Relaxed structures: Mn8N

Films of Mn8N with (111) faces were cut to different thicknesses. Each has the bulk's composition, and bare surfaces. The in-plane lattice was held at the bulk's, and all atoms relaxed.

The (111) surface of Mn8N (Fm-3m), 4.1 Å film, spin-polarized, relaxed in PBEsol (doubtful):
9
Lattice="5.0445 0 0 -2.5222 4.3686 0 0 0 15.1544" pbc="T T F"
Mn 0 0 6.64
Mn 2.522 0.111 6.621
Mn 1.357 2.129 6.621
Mn 3.687 2.129 6.621
N 0 2.912 7.577
Mn 0 1.345 8.533
Mn 2.522 1.456 8.515
Mn -1.357 3.696 8.533
Mn 1.357 3.696 8.533

The (111) surface of Mn8N (Fm-3m), 8.2 Å film, spin-polarized, relaxed in PBEsol (doubtful):
18
Lattice="5.0445 0 0 -2.5222 4.3686 0 0 0 19.2729" pbc="T T F"
Mn 0 0 6.549
Mn 2.522 0.076 6.522
Mn 1.327 2.146 6.522
Mn 3.718 2.146 6.522
N 0 2.912 7.572
Mn 2.522 1.456 8.556
Mn 0 1.393 8.666
Mn -1.316 3.672 8.666
Mn 1.316 3.672 8.666
Mn 1.207 0.697 10.606
Mn 3.838 0.697 10.606
Mn 2.522 2.975 10.606
Mn 0 2.912 10.717
N 2.522 1.456 11.701
Mn 0 0 12.724
Mn -1.195 2.222 12.751
Mn 1.195 2.222 12.751
Mn 0 4.293 12.751

The (111) surface of Mn8N (Fm-3m), 12.4 Å film, spin-polarized, relaxed in PBEsol (doubtful):
27
Lattice="5.0445 0 0 -2.5222 4.3686 0 0 0 23.3914" pbc="T T F"
Mn 0 0 6.544
Mn 2.522 0.08 6.531
Mn 1.33 2.144 6.531
Mn 3.714 2.144 6.531
N 0 2.912 7.569
Mn 2.522 1.456 8.561
Mn 0 1.387 8.652
Mn -1.321 3.675 8.652
Mn 1.321 3.675 8.652
Mn 1.211 0.699 10.607
Mn 3.834 0.699 10.607
Mn 2.522 2.971 10.607
Mn 0 2.912 10.673
N 2.522 1.456 11.696
Mn 0 0 12.718
Mn -1.211 2.214 12.785
Mn 1.211 2.214 12.785
Mn 0 4.31 12.785
Mn 0 1.525 14.74
Mn -1.201 3.606 14.74
Mn 1.201 3.606 14.74
Mn 2.522 1.456 14.83
N 0 0 15.822
Mn 0 2.912 16.848
Mn 1.33 0.768 16.86
Mn 3.714 0.768 16.86
Mn 2.522 2.833 16.86

The (111) surface of Mn8N (Fm-3m), 16.5 Å film, spin-polarized, relaxed in PBEsol (doubtful):
36
Lattice="5.0445 0 0 -2.5222 4.3686 0 0 0 27.5099" pbc="T T F"
Mn 0 0 6.543
Mn 2.522 0.081 6.534
Mn 1.331 2.144 6.534
Mn 3.713 2.144 6.534
N 0 2.912 7.569
Mn 0 1.387 8.65
Mn 2.522 1.456 8.564
Mn -1.321 3.675 8.65
Mn 1.321 3.675 8.65
Mn 1.21 0.699 10.609
Mn 3.834 0.699 10.609
Mn 2.522 2.971 10.609
Mn 0 2.912 10.668
N 2.522 1.456 11.698
Mn 0 0 12.721
Mn -1.204 2.217 12.777
Mn 1.204 2.217 12.777
Mn 0 4.303 12.777
Mn 0 1.522 14.733
Mn -1.204 3.608 14.733
Mn 1.204 3.608 14.733
Mn 2.522 1.456 14.789
N 0 0 15.812
Mn 0 2.912 16.842
Mn 1.312 0.758 16.901
Mn 3.732 0.758 16.901
Mn 2.522 2.854 16.901
Mn 0 0 18.946
Mn 2.522 0.07 18.86
Mn 1.321 2.15 18.86
Mn 3.723 2.15 18.86
N 0 2.912 19.941
Mn 0 1.375 20.976
Mn 2.522 1.456 20.967
Mn -1.331 3.681 20.976
Mn 1.331 3.681 20.976
